Relaxed structures from a DFT study of these cases:
- a Ga dangling bond (backed by two As and one O) with added OH near the interface of Al2O3 on cation-terminated In0.5Ga0.5As(001)
- a Ga dangling bond (backed by two As and one O) near the interface of Al2O3 on cation-terminated In0.5Ga0.5As(001)

They can include metastable forms and reference structures, such as a clean host or a free molecule. Learned potentials proposed many of the starting structures, and made any amorphous part.

A periodic cell (Al58As48Ga28H2In28O99), relaxed in r2SCAN:
263
Lattice="11.849 0 0 0 11.7451 0 0.4268 0.5867 31.418" pbc="T T T"
In 6.542 5.626 0.025
In 0.475 0.113 0.061
Ga 9.112 3.133 0.105
O 7.892 10.596 0.131
Ga 2.676 3.31 0.247
In 11.445 6.605 0.277
In 6.149 0.064 0.455
Ga 2.925 9.175 0.864
Ga 8.99 9.277 0.852
As 4.396 4.745 1.521
As 7.663 1.814 1.663
As 10.271 4.714 1.667
As 1.692 1.67 1.831
As 1.562 7.473 1.834
As 7.548 7.472 1.75
As 10.562 10.783 1.889
As 4.44 10.637 2.011
In 0.065 3.224 3.128
In 5.938 3.273 3.082
Ga 9.036 0.37 3.23
Ga 3.12 6.088 3.195
Ga 8.899 6.08 3.249
In 6.016 8.969 3.289
In 0.097 9.12 3.322
Ga 3.022 0.354 3.4
As 1.704 4.643 4.641
As 7.651 10.548 4.631
As 4.475 1.806 4.724
As 10.323 1.847 4.72
As 7.534 4.637 4.698
As 4.349 7.6 4.737
As 10.31 7.579 4.681
As 1.7 10.554 4.798
In 6.05 0.253 6.139
In 0.108 6.133 6.124
Ga 8.972 9.082 6.138
In 11.902 0.318 6.169
Ga 3.053 3.226 6.165
Ga 8.934 3.237 6.189
In 5.989 6.144 6.177
Ga 3.041 9.088 6.234
As 7.602 1.739 7.65
As 1.682 1.765 7.634
As 10.331 4.698 7.623
As 7.594 7.639 7.623
As 4.431 10.567 7.644
As 10.317 10.556 7.619
As 4.394 4.683 7.65
As 1.661 7.609 7.65
Ga 3.044 0.288 9.092
Ga 8.97 0.271 9.104
In 6.002 3.218 9.112
In 11.914 3.218 9.105
Ga 3.033 6.146 9.101
Ga 8.974 6.175 9.079
In 5.999 9.088 9.123
In 11.901 9.088 9.1
As 1.652 10.57 10.548
As 10.335 1.732 10.582
As 4.399 1.753 10.571
As 1.645 4.716 10.566
As 7.613 4.715 10.557
As 4.405 7.588 10.574
As 10.326 7.608 10.587
As 7.606 10.554 10.578
In 6.039 0.317 12.035
Ga 3.011 3.24 11.99
Ga 8.982 3.248 12.013
Ga 2.992 9.056 11.972
Ga 8.948 9.065 12.037
In 11.925 0.268 12.079
In 6.031 6.161 12.079
In 11.923 6.16 12.095
As 4.381 10.522 13.36
As 1.647 1.831 13.487
As 7.62 1.833 13.493
As 4.379 4.676 13.475
As 10.295 10.514 13.511
As 10.347 4.656 13.558
As 7.635 7.613 13.58
As 1.652 7.667 13.557
Ga 3.059 0.281 14.757
Ga 8.982 0.329 14.909
Ga 3.028 6.132 14.942
In 5.972 9.165 14.904
In 5.924 3.203 14.979
In 11.944 3.247 15.112
Ga 8.992 6.084 15.061
In 11.789 9.013 15.069
As 1.597 10.707 16.218
As 4.49 1.482 16.333
As 7.453 10.792 16.317
As 4.483 7.578 16.372
As 10.394 1.61 16.511
As 7.577 4.573 16.487
As 1.752 4.74 16.517
As 10.354 7.457 16.672
Ga 2.864 9.029 17.41
Ga 8.75 9.136 17.5
Ga 3.081 2.938 17.628
In 6.388 6.474 17.801
Ga 8.848 2.876 17.915
In 0.448 0.495 18.04
O 1.503 7.963 18.157
In 6.096 0.428 18.291
In 0.365 6.166 18.325
O 7.375 8.182 18.394
O 1.649 2.132 18.588
O 7.888 1.562 18.916
O 4.365 3.33 18.944
O 9.781 4.096 18.928
O 2.813 10.001 19.088
O 8.762 10.18 19.129
H 9.176 4.535 19.537
O 3.479 6.049 19.501
O 4.341 0.7 19.592
Al 1.357 8.954 19.589
O 5.739 10.258 19.678
O 0.846 4.652 19.783
Al 4.647 4.832 19.787
O 6.156 5.806 19.8
Al 7.235 9.315 19.767
O 11.509 9.328 19.836
O 11.7 11.753 19.963
Al 1.204 2.971 20.074
Al 10.219 10.648 20.13
Al 4.049 10.781 20.133
O 11.794 6.953 20.476
Al 4.405 2.239 20.578
Al 8.061 1.49 20.739
O 11.531 2.499 20.818
O 6.312 2.196 20.894
O 2.285 8.3 20.949
Al 3.163 6.816 20.985
O 9.62 0.507 21.108
O 2.652 2.923 21.099
O 7.235 8.219 21.197
Al 0.522 5.524 21.258
Al 11.026 8.345 21.343
O 4.809 4.023 21.377
Al 6.251 6.715 21.364
O 9.62 9.56 21.426
O 8.608 3.119 21.484
Al 11.473 0.849 21.632
O 3.219 10.609 21.792
Al 10.35 3.288 21.915
Al 6.733 3.69 21.91
O 7.393 11.923 21.904
O 2.191 5.672 21.997
O 4.607 6.941 21.989
O 4.35 1.179 22.169
O 11.011 4.912 22.227
O 1.294 0.917 22.39
Al 3.118 4.079 22.44
O 6.976 5.438 22.363
O 9.92 7.393 22.472
Al 8.524 8.562 22.503
O 0.368 9.046 22.524
Al 2.187 9.239 22.464
Al 6.032 1.077 22.601
Al 9.022 11.489 22.799
Al 2.914 12.095 22.82
O 10.902 11.442 23.027
O 11.051 2.319 23.238
O 6.561 2.689 23.354
Al 10.322 6.025 23.482
O 1.645 3.749 23.603
O 2.919 8.098 23.634
O 4.206 4.749 23.696
O 8.581 9.969 23.678
Al 1.085 2.058 23.787
Al 3.843 6.557 23.797
O 7.632 7.688 23.835
Al 11.842 10.223 23.818
O 8.874 1.168 23.941
Al 7.32 5.985 24.048
O 1.828 10.33 24.066
O 8.994 5.175 24.241
O 2.841 1.288 24.354
O 11.792 6.359 24.436
O 6.213 12.195 24.369
Al 7.369 1.772 24.599
Al 1.221 5.103 24.73
O 5.31 6.799 24.744
Al 10.351 1.673 24.888
Al 8.203 8.938 25.102
Al 2.436 8.978 25.097
O 12.129 1.445 25.227
Al 5.077 4.663 25.248
O 11.053 9.551 25.236
O 6.84 4.783 25.252
O 2.67 5.933 25.253
O 6.381 9.537 25.396
O 9.501 7.562 25.558
Al 8.574 4.134 25.71
Al 11.434 7.766 25.705
O 10.273 3.35 25.778
Al 6.108 11.22 25.85
Al 3.729 1.464 25.882
Al 5.425 8.151 25.899
O 4.662 3.03 25.966
O 7.863 2.513 26.068
O 1.277 8.309 26.212
O 3.759 8.753 26.221
O 9.781 0.491 26.266
O 1.068 4.298 26.31
O 4.604 11.802 26.535
O 8.618 9.696 26.699
Al 10.314 10.501 26.698
Al 0.771 1.043 26.838
O 4.566 5.358 26.915
Al 2.653 5.101 27.022
O 2.426 1.487 27.121
Al 11.45 3.659 27.089
Al 9.406 6.644 27.059
O 11.171 6.56 27.051
O 6.599 7.466 27.089
O 12.127 11.169 27.063
O 6.976 12.043 27.203
O 8.761 5.03 27.258
Al 8.491 1.264 27.362
Al 2.628 8.092 27.601
Al 4.891 3.657 27.738
O 11.579 2.062 27.868
O 1.947 6.447 27.985
Al 7.654 8.83 28.037
Al 5.628 6.326 28.136
O 3.136 3.805 28.212
O 10.845 9.445 28.213
O 4.191 7.556 28.415
O 6.078 9.706 28.445
Al 5.442 12.096 28.352
O 4.944 2.084 28.468
O 8.842 2.652 28.539
O 6.303 4.605 28.479
Al 12.137 6.2 28.451
O 8.888 7.455 28.47
Al 12.232 10.412 28.623
Al 8.048 4.207 28.724
O 11.775 4.488 28.687
O 1.981 9.519 28.692
Al 3.109 1.948 28.757
O 9.259 12.036 28.813
O 3.736 11.894 29.144
Al 10.572 1.413 29.223
Al 5.215 8.561 29.438
Al 10.013 8.468 29.463
O 8.456 9.492 29.525
O 11.456 7.178 29.682
O 11.765 11.77 29.721
O 6.207 7.109 29.753
Al 3.044 10.469 29.766
Al 8.095 11.152 29.788
O 6.54 12.023 29.831
O 1.745 2.127 29.917
Al 0.659 3.531 30.021
O 8.349 4.741 30.438
O 10.911 2.673 30.572
O 4.198 9.378 30.592
H 4.147 3.25 30.699
O 1.505 4.649 31.069
O 10.473 8.808 31.185
O 2.152 10.779 31.249

A periodic cell (Al58As48Ga28H2In28O99), relaxed in r2SCAN:
263
Lattice="11.849 0 0 0 11.7451 0 0.4268 0.5867 31.418" pbc="T T T"
In 6.543 5.626 0.03
In 0.475 0.114 0.066
Ga 9.113 3.133 0.11
O 7.893 10.595 0.135
Ga 2.677 3.309 0.251
In 11.445 6.605 0.283
In 6.149 0.063 0.461
Ga 2.926 9.174 0.868
Ga 8.99 9.277 0.857
As 4.399 4.741 1.525
As 7.665 1.811 1.667
As 10.274 4.712 1.672
As 1.696 1.667 1.835
As 1.565 7.47 1.838
As 7.551 7.469 1.756
As 10.565 10.78 1.894
As 4.442 10.633 2.016
In 0.068 3.219 3.132
In 5.941 3.269 3.088
Ga 9.039 0.366 3.234
Ga 3.123 6.084 3.199
Ga 8.901 6.076 3.254
In 6.018 8.964 3.294
In 0.099 9.116 3.327
Ga 3.024 0.35 3.405
As 1.708 4.637 4.645
As 7.655 10.542 4.636
As 4.479 1.8 4.729
As 10.327 1.84 4.724
As 7.538 4.63 4.703
As 4.353 7.593 4.742
As 10.314 7.573 4.686
As 1.704 10.548 4.803
In 6.054 0.246 6.144
In 0.112 6.126 6.129
Ga 8.976 9.075 6.143
In 11.906 0.311 6.175
Ga 3.057 3.219 6.17
Ga 8.939 3.228 6.194
In 5.993 6.136 6.182
Ga 3.044 9.081 6.239
As 1.687 1.757 7.639
As 10.338 4.686 7.627
As 7.599 7.63 7.627
As 10.323 10.547 7.624
As 4.436 10.557 7.648
As 7.608 1.73 7.655
As 4.4 4.674 7.655
As 1.667 7.599 7.655
Ga 3.049 0.277 9.095
Ga 8.975 0.261 9.11
In 6.007 3.207 9.117
In 11.922 3.21 9.114
Ga 3.039 6.136 9.107
Ga 8.979 6.16 9.08
In 6.004 9.077 9.127
In 11.905 9.077 9.106
As 4.405 1.74 10.576
As 10.341 1.722 10.587
As 1.658 4.704 10.576
As 7.617 4.705 10.561
As 4.412 7.577 10.581
As 10.335 7.587 10.587
As 7.612 10.541 10.582
As 1.659 10.558 10.552
In 6.044 0.304 12.039
Ga 3.024 3.226 12.001
Ga 8.986 3.239 12.018
Ga 2.998 9.045 11.979
Ga 8.953 9.04 12.031
In 11.935 0.259 12.081
In 6.035 6.147 12.086
In 11.933 6.146 12.103
As 4.39 10.508 13.368
As 1.655 1.821 13.494
As 7.627 1.818 13.495
As 4.394 4.658 13.492
As 10.307 10.483 13.493
As 10.356 4.641 13.564
As 7.639 7.6 13.585
As 1.663 7.652 13.565
Ga 3.069 12.017 14.761
Ga 8.989 0.286 14.883
In 5.971 9.143 14.917
In 5.945 3.187 15
Ga 3.034 6.114 14.955
In 11.937 3.218 15.126
Ga 9.008 6.079 15.061
In 11.801 9.007 15.071
As 1.613 10.694 16.224
As 4.489 1.48 16.347
As 7.449 10.787 16.312
As 4.493 7.551 16.392
As 10.386 1.55 16.482
As 7.607 4.57 16.502
As 1.739 4.73 16.524
As 10.354 7.465 16.674
Ga 2.871 9.009 17.419
Ga 8.751 9.144 17.503
Ga 3.072 2.938 17.636
In 6.423 6.465 17.819
Ga 8.863 2.867 17.884
In 0.454 0.484 18.037
O 1.498 7.955 18.162
In 6.104 0.434 18.298
In 0.339 6.163 18.324
O 7.381 8.189 18.401
O 1.636 2.136 18.604
O 9.92 4.061 18.794
O 7.902 1.572 18.92
O 4.355 3.337 18.951
O 2.816 9.993 19.091
O 8.763 10.192 19.131
H 10.56 3.578 19.334
O 3.447 6.043 19.516
O 4.338 0.707 19.598
Al 1.355 8.946 19.595
O 5.742 10.269 19.68
O 0.808 4.647 19.799
Al 4.631 4.841 19.793
O 6.128 5.825 19.808
Al 7.237 9.323 19.772
O 11.514 9.35 19.844
O 11.687 11.785 19.968
Al 1.209 2.972 20.095
Al 10.218 10.663 20.134
Al 4.048 10.786 20.132
O 11.802 6.972 20.483
Al 4.409 2.247 20.581
Al 8.059 1.501 20.744
O 11.481 2.544 20.798
O 6.311 2.204 20.893
Al 3.156 6.822 20.997
O 2.286 8.309 20.96
O 9.615 0.517 21.119
O 2.649 2.933 21.112
O 7.23 8.23 21.204
Al 0.515 5.541 21.272
Al 11.025 8.359 21.348
O 4.803 4.029 21.382
Al 6.248 6.723 21.37
O 9.616 9.572 21.428
O 8.603 3.114 21.51
Al 11.45 0.874 21.644
O 3.212 10.622 21.792
Al 6.744 3.699 21.909
O 7.388 11.93 21.909
Al 10.324 3.318 21.963
O 2.183 5.679 22.009
O 4.602 6.947 21.998
O 4.347 1.192 22.172
O 11.013 4.929 22.255
O 1.285 0.944 22.379
Al 3.119 4.09 22.449
O 6.97 5.446 22.37
O 9.922 7.41 22.482
Al 8.521 8.571 22.507
O 0.366 9.057 22.53
Al 2.185 9.251 22.471
Al 6.029 1.087 22.605
Al 9.015 11.496 22.805
Al 2.907 12.11 22.811
O 10.898 11.453 23.038
O 11.053 2.316 23.234
O 6.556 2.699 23.355
Al 10.318 6.051 23.502
O 1.644 3.756 23.612
O 2.918 8.11 23.643
O 4.204 4.759 23.704
O 8.578 9.976 23.684
Al 1.091 2.066 23.796
Al 3.843 6.568 23.805
O 7.634 7.694 23.84
Al 11.838 10.231 23.824
O 8.871 1.177 23.947
Al 7.318 5.991 24.051
O 1.823 10.342 24.071
O 8.994 5.178 24.243
O 6.211 0.459 24.372
O 2.834 1.295 24.353
O 11.796 6.374 24.448
Al 7.364 1.782 24.602
Al 1.22 5.114 24.736
O 5.311 6.808 24.751
Al 10.349 1.671 24.895
Al 8.203 8.942 25.106
Al 2.437 8.992 25.104
O 12.128 1.448 25.231
O 11.052 9.556 25.243
Al 5.077 4.668 25.252
O 6.841 4.789 25.258
O 2.669 5.942 25.261
O 6.382 9.543 25.401
O 9.505 7.561 25.558
Al 8.574 4.138 25.714
Al 11.439 7.775 25.715
O 10.273 3.351 25.777
Al 3.727 1.468 25.881
Al 5.425 8.159 25.907
Al 6.106 11.226 25.851
O 4.661 3.033 25.967
O 7.861 2.518 26.073
O 1.279 8.319 26.221
O 3.76 8.764 26.228
O 9.779 0.493 26.27
O 1.067 4.304 26.314
O 4.601 11.806 26.535
O 8.62 9.696 26.704
Al 10.314 10.503 26.705
Al 0.771 1.046 26.843
O 4.567 5.36 26.919
Al 2.653 5.105 27.027
O 2.425 1.491 27.122
Al 11.449 3.663 27.092
Al 9.409 6.647 27.062
O 11.174 6.567 27.059
O 6.601 7.47 27.093
O 12.126 11.172 27.069
O 6.974 12.046 27.206
O 8.766 5.031 27.262
Al 8.489 1.267 27.366
Al 2.629 8.097 27.606
Al 4.892 3.66 27.741
O 11.577 2.065 27.87
O 1.949 6.451 27.991
Al 7.655 8.831 28.042
Al 5.631 6.328 28.14
O 3.137 3.807 28.214
O 10.846 9.446 28.218
O 4.194 7.559 28.416
Al 5.442 12.099 28.356
O 4.944 2.087 28.471
O 8.843 2.654 28.543
O 6.306 4.607 28.48
Al 12.139 6.202 28.458
O 8.889 7.456 28.474
O 6.08 9.707 28.451
Al 12.233 10.415 28.628
Al 8.05 4.209 28.728
O 11.775 4.49 28.691
O 1.982 9.522 28.698
Al 3.109 1.952 28.759
O 9.258 12.036 28.816
O 3.737 11.897 29.146
Al 10.57 1.415 29.227
Al 5.216 8.563 29.443
Al 10.014 8.469 29.468
O 8.458 9.493 29.529
O 11.457 7.179 29.689
O 11.764 11.772 29.725
O 6.208 7.109 29.757
Al 3.046 10.472 29.771
Al 8.095 11.152 29.793
O 6.541 12.025 29.835
O 1.744 2.128 29.918
Al 0.659 3.531 30.025
O 8.35 4.742 30.442
O 10.911 2.674 30.575
O 4.199 9.379 30.596
H 4.145 3.25 30.699
O 1.506 4.649 31.073
O 10.474 8.808 31.19
O 2.154 10.78 31.254

A periodic cell (Al58As48Ga28H2In28O99), relaxed in HSE06:
263
Lattice="11.849 0 0 0 11.7451 0 0.4268 0.5867 31.418" pbc="T T T"
In 6.514 5.634 0.029
In 0.497 0.104 0.073
Ga 9.09 3.13 0.081
O 7.872 10.581 0.123
Ga 2.669 3.303 0.238
In 11.42 6.607 0.276
In 6.146 0.05 0.46
Ga 2.928 9.164 0.845
Ga 8.97 9.267 0.841
As 4.4 4.727 1.525
As 7.655 1.805 1.658
As 10.266 4.702 1.657
As 1.691 1.668 1.834
As 1.55 7.47 1.823
As 7.536 7.459 1.757
As 10.56 10.767 1.877
As 4.443 10.619 2.013
In 0.057 3.217 3.125
In 5.941 3.26 3.084
Ga 9.036 0.361 3.221
Ga 3.112 6.081 3.185
Ga 8.899 6.068 3.247
In 6.013 8.957 3.296
In 0.093 9.112 3.318
Ga 3.024 0.342 3.398
As 1.696 4.634 4.635
As 7.648 10.538 4.629
As 4.48 1.795 4.723
As 10.327 1.832 4.715
As 7.532 4.625 4.697
As 4.349 7.584 4.735
As 10.315 7.569 4.678
As 1.694 10.544 4.795
In 6.051 0.242 6.138
In 0.109 6.123 6.122
Ga 8.973 9.071 6.136
In 11.903 0.307 6.167
Ga 3.051 3.216 6.161
Ga 8.936 3.222 6.187
In 5.989 6.131 6.174
Ga 3.039 9.075 6.231
As 7.6 1.726 7.649
As 1.678 1.753 7.632
As 4.399 4.67 7.648
As 10.339 4.683 7.619
As 1.659 7.595 7.649
As 7.591 7.625 7.619
As 10.324 10.544 7.617
As 4.436 10.553 7.639
Ga 3.046 0.274 9.087
Ga 8.973 0.257 9.104
In 6.003 3.204 9.109
In 11.919 3.208 9.106
Ga 3.036 6.134 9.102
Ga 8.975 6.157 9.073
In 6.001 9.074 9.118
In 11.903 9.076 9.098
As 1.653 10.556 10.546
As 4.405 1.738 10.568
As 10.342 1.721 10.58
As 1.65 4.701 10.569
As 7.608 4.701 10.554
As 4.414 7.577 10.575
As 10.336 7.587 10.578
As 7.604 10.538 10.575
In 6.039 0.301 12.031
Ga 3.021 3.223 11.995
Ga 8.983 3.236 12.011
Ga 2.997 9.045 11.975
Ga 8.95 9.039 12.025
In 11.934 0.26 12.074
In 6.034 6.147 12.078
In 11.932 6.149 12.092
As 4.391 10.511 13.366
As 1.65 1.817 13.492
As 7.618 1.813 13.488
As 10.357 4.645 13.55
As 4.396 4.659 13.483
As 10.309 10.486 13.485
As 7.634 7.598 13.579
As 1.658 7.65 13.559
Ga 3.069 12.017 14.767
Ga 8.983 0.283 14.878
Ga 3.035 6.113 14.95
In 5.971 9.144 14.907
In 5.942 3.19 14.989
In 11.933 3.226 15.107
Ga 9.01 6.078 15.056
In 11.802 9.014 15.06
As 1.603 10.698 16.23
As 4.497 1.486 16.348
As 7.446 10.777 16.311
As 4.496 7.554 16.383
As 10.38 1.567 16.466
As 7.598 4.571 16.492
As 1.734 4.725 16.517
As 10.368 7.463 16.661
Ga 2.875 9.014 17.419
Ga 8.753 9.128 17.499
Ga 3.069 2.936 17.643
In 6.416 6.462 17.816
Ga 8.845 2.862 17.885
In 0.433 0.506 18.02
O 1.505 7.964 18.167
In 6.108 0.425 18.289
In 0.364 6.175 18.318
O 7.379 8.179 18.394
O 1.63 2.135 18.605
O 9.883 4.051 18.804
O 7.885 1.566 18.92
O 4.348 3.339 18.958
O 2.836 9.99 19.09
O 8.772 10.172 19.123
H 10.539 3.584 19.332
O 3.437 6.037 19.524
O 4.361 0.707 19.597
Al 1.371 8.955 19.597
O 5.756 10.271 19.675
O 0.792 4.643 19.791
Al 4.621 4.839 19.803
O 6.114 5.827 19.798
Al 7.242 9.312 19.763
O 11.536 9.356 19.857
O 11.668 11.791 19.939
Al 1.208 2.973 20.096
Al 10.221 10.653 20.13
Al 4.062 10.789 20.132
O 11.803 6.968 20.472
Al 4.415 2.25 20.583
Al 8.057 1.501 20.747
O 11.483 2.539 20.804
O 6.314 2.213 20.897
Al 3.15 6.818 21.002
O 2.295 8.312 20.959
O 9.611 0.508 21.113
O 2.648 2.936 21.112
O 7.229 8.22 21.196
Al 0.506 5.537 21.263
Al 11.035 8.355 21.344
O 4.8 4.027 21.387
Al 6.244 6.717 21.362
O 9.62 9.553 21.412
O 8.607 3.108 21.513
Al 11.45 0.865 21.627
O 3.214 10.63 21.786
Al 6.749 3.696 21.911
O 7.393 11.942 21.914
Al 10.326 3.312 21.965
O 2.172 5.676 22.004
O 4.601 6.941 21.992
O 4.353 1.192 22.17
O 11.01 4.926 22.253
O 1.283 0.946 22.372
Al 3.115 4.095 22.447
O 6.973 5.444 22.36
O 9.928 7.405 22.475
Al 8.527 8.562 22.494
O 0.374 9.048 22.529
Al 2.19 9.256 22.466
Al 6.032 1.093 22.607
Al 9.023 11.497 22.797
Al 2.907 12.119 22.803
O 10.907 11.442 23.01
O 11.052 2.322 23.242
O 6.567 2.696 23.354
Al 10.319 6.051 23.501
O 1.645 3.757 23.61
O 2.924 8.112 23.63
O 4.199 4.769 23.7
O 8.584 9.97 23.663
Al 1.082 2.068 23.786
Al 3.845 6.573 23.801
O 7.636 7.694 23.833
Al 11.843 10.227 23.809
O 8.89 1.164 23.948
Al 7.324 5.991 24.042
O 1.825 10.337 24.058
O 8.993 5.184 24.243
O 2.832 1.294 24.348
O 6.223 0.462 24.374
O 11.793 6.374 24.445
Al 7.384 1.776 24.589
Al 1.221 5.118 24.727
O 5.307 6.817 24.748
Al 10.347 1.688 24.909
Al 8.208 8.948 25.092
Al 2.437 8.988 25.088
O 12.125 1.464 25.229
Al 5.073 4.686 25.247
O 6.836 4.798 25.246
O 11.06 9.566 25.235
O 2.666 5.948 25.251
O 6.389 9.556 25.401
O 9.511 7.572 25.546
Al 8.57 4.15 25.718
Al 11.439 7.781 25.706
O 10.273 3.368 25.788
Al 3.728 1.485 25.875
Al 5.428 8.171 25.9
Al 6.119 11.24 25.859
O 7.874 2.525 26.047
O 4.649 3.054 25.964
O 1.282 8.325 26.208
O 3.759 8.774 26.21
O 9.785 0.511 26.285
O 1.063 4.32 26.309
O 4.618 11.836 26.535
O 8.63 9.708 26.683
Al 10.32 10.516 26.693
Al 0.773 1.061 26.834
O 4.557 5.377 26.91
Al 2.648 5.12 27.016
O 2.427 1.501 27.114
Al 11.454 3.675 27.093
O 11.17 6.583 27.055
Al 9.407 6.665 27.052
O 6.6 7.484 27.087
O 12.129 11.189 27.059
O 6.985 12.064 27.215
O 8.747 5.061 27.254
Al 8.493 1.302 27.375
Al 2.633 8.108 27.588
Al 4.876 3.683 27.732
O 11.584 2.077 27.871
O 1.95 6.467 27.979
Al 7.663 8.851 28.025
Al 5.622 6.348 28.129
O 3.126 3.824 28.203
O 10.857 9.464 28.205
Al 12.141 6.216 28.448
O 4.196 7.578 28.397
O 6.096 9.714 28.446
Al 5.446 12.139 28.352
O 4.936 2.116 28.469
O 8.775 2.692 28.524
O 6.28 4.635 28.474
O 8.891 7.479 28.462
Al 0.402 10.419 28.607
Al 3.106 1.969 28.75
Al 8.018 4.242 28.72
O 11.78 4.505 28.685
O 1.996 9.54 28.677
O 9.265 12.084 28.84
O 3.744 11.916 29.133
Al 10.627 1.386 29.236
Al 5.223 8.574 29.423
Al 10.019 8.487 29.45
O 8.477 9.526 29.497
O 11.471 7.198 29.68
O 11.796 11.764 29.722
O 6.193 7.116 29.757
Al 3.06 10.487 29.75
Al 8.089 11.175 29.777
O 6.536 12.046 29.835
O 1.74 2.131 29.91
Al 0.656 3.534 30.017
O 8.32 4.758 30.442
O 10.902 2.678 30.554
O 4.203 9.387 30.575
H 4.143 3.244 30.688
O 1.501 4.639 31.072
O 10.449 8.792 31.181
O 2.172 10.787 31.236
